Relaxed structures: Fm-3m Au(111) on R-3c AlF3(0001)

6 cells of Au(111) on 2 of AlF3(0001), with [1-21] along [11-20]; the film is strained by −4.8% and −4.8% in the plane and +6.3% along its normal. The learned potential PET-MAD placed the film on the substrate, for up to three pairs of terminations. DFT then relaxed up to 6 Å on each side of the interface, with the rest of the substrate held and the rest of the film rigid, and the same atoms of each slab alone.

The strained slab of Fm-3m Au(111) alone (Au30), relaxed in r2SCAN+rVV10:
30
Lattice="-2.3976 4.1527 0 -7.1927 -4.1527 0 0 0 24" pbc="T T F"
Au -6.455 -2.898 6.977
Au -4.057 -1.514 6.979
Au -6.455 -0.13 6.978
Au -1.659 -0.13 6.98
Au -4.057 1.254 6.98
Au -1.659 2.638 6.979
Au -7.246 -1.483 9.529
Au -4.849 -0.099 9.53
Au -7.246 1.285 9.53
Au -2.451 1.285 9.53
Au -4.849 2.67 9.53
Au -2.451 4.054 9.53
Au -5.671 -1.406 12.01
Au -8.068 -0.022 12.01
Au -3.273 -0.022 12.01
Au -5.671 1.362 12.01
Au -0.876 1.362 12.01
Au -3.273 2.746 12.01
Au -6.468 -2.797 14.551
Au -4.071 -1.412 14.551
Au -6.468 -0.028 14.551
Au -1.673 -0.028 14.551
Au -4.071 1.356 14.551
Au -1.673 2.74 14.551
Au -4.868 -2.796 17.155
Au -7.265 -1.411 17.155
Au -2.47 -1.411 17.155
Au -4.868 -0.027 17.155
Au -0.073 -0.027 17.155
Au -2.47 1.357 17.155

The interface (Al18Au30F54), relaxed in r2SCAN+rVV10:
102
Lattice="-2.3976 4.1527 0 -7.1927 -4.1527 0 0 0 48" pbc="T T F"
F -2.371 1.571 6.845
Al -2.343 1.439 8.47
F -6.399 -2.195 9.122
F -3.754 -1.421 9.193
F -1.697 0.048 9.23
F -3.857 1.643 9.238
F -8.692 -1.428 9.271
Al -2.476 -1.363 10.268
Al -7.207 -1.459 10.372
F -5.763 -1.04 11.305
F -8.123 -0.228 11.302
F -5.307 1.412 11.343
F -3.36 3.021 11.317
F -7.749 -2.789 11.379
F -3.304 -0.188 11.383
Al -4.786 0.036 12.375
Al -2.408 4.12 12.383
F -6.241 -3.057 13.411
F -4.329 -1.379 13.408
F -1.441 0.239 13.446
F -6.237 0.275 13.427
F -3.849 1.143 13.443
F -1.882 2.746 13.401
Al -4.795 -2.768 14.47
Al -2.398 1.384 14.47
F -5.752 -1.657 15.51
F -7.677 0 15.51
F -2.882 0 15.51
F -5.752 1.657 15.51
F -0.957 1.657 15.51
F -3.354 2.496 15.51
Al -7.193 -1.384 16.55
Al -2.398 -1.384 16.55
F -6.708 -2.768 17.59
F -8.634 -1.112 17.59
F -3.839 -1.112 17.59
F -6.236 -0.272 17.59
F -1.441 -0.272 17.59
F -4.311 1.384 17.59
Al -4.795 0 18.63
Al 0 0 18.63
F -5.28 -1.384 19.67
F -8.149 0.272 19.67
F -3.354 0.272 19.67
F -5.752 1.112 19.67
F -0.956 1.112 19.67
F -2.882 2.768 19.67
Al -4.795 -2.768 20.71
Al -2.398 1.384 20.71
F -8.646 -1.633 21.723
F -1.89 -0.02 21.721
F -6.237 -2.476 21.764
F -3.817 -1.655 21.753
F -6.706 0.003 21.751
F -3.835 1.616 21.771
Al -7.226 -1.372 22.797
Al -4.759 2.758 22.786
F -7.782 -2.782 23.757
F -8.166 -0.234 23.826
F -3.302 -0.222 23.782
F -3.321 3.03 23.832
F -5.801 -1.059 23.859
F -5.321 1.379 23.865
Al -4.712 -0.026 24.804
Al -7.181 -4.071 24.89
F -1.604 0.115 25.886
F -4.001 1.299 25.891
F -1.892 2.794 25.939
F -6.53 -2.979 25.966
F -4.465 -1.086 26.048
Al -2.463 1.364 26.673
F -2.485 1.326 28.293
Au -5.624 -1.384 30.889
Au -8.018 0.002 30.918
Au -5.627 1.382 30.923
Au -3.233 -0.004 30.99
Au -0.821 1.389 30.981
Au -3.229 2.775 31.002
Au -7.148 -1.498 33.485
Au -4.761 -0.12 33.487
Au -7.154 1.269 33.48
Au -2.355 1.263 33.499
Au -4.758 2.645 33.498
Au -2.35 4.036 33.497
Au -5.996 -0.735 35.99
Au -8.394 0.649 35.99
Au -3.599 0.649 35.99
Au -5.996 2.034 35.99
Au -1.201 2.033 35.99
Au -3.599 3.418 35.99
Au -5.201 -2.115 38.531
Au -7.599 -0.731 38.531
Au -2.804 -0.731 38.531
Au -5.201 0.654 38.531
Au -0.406 0.654 38.531
Au -2.804 2.038 38.531
Au -6.798 -2.113 41.135
Au -4.4 -0.729 41.135
Au -6.798 0.655 41.135
Au -2.003 0.655 41.135
Au -4.4 2.039 41.135
Au -2.003 3.423 41.135
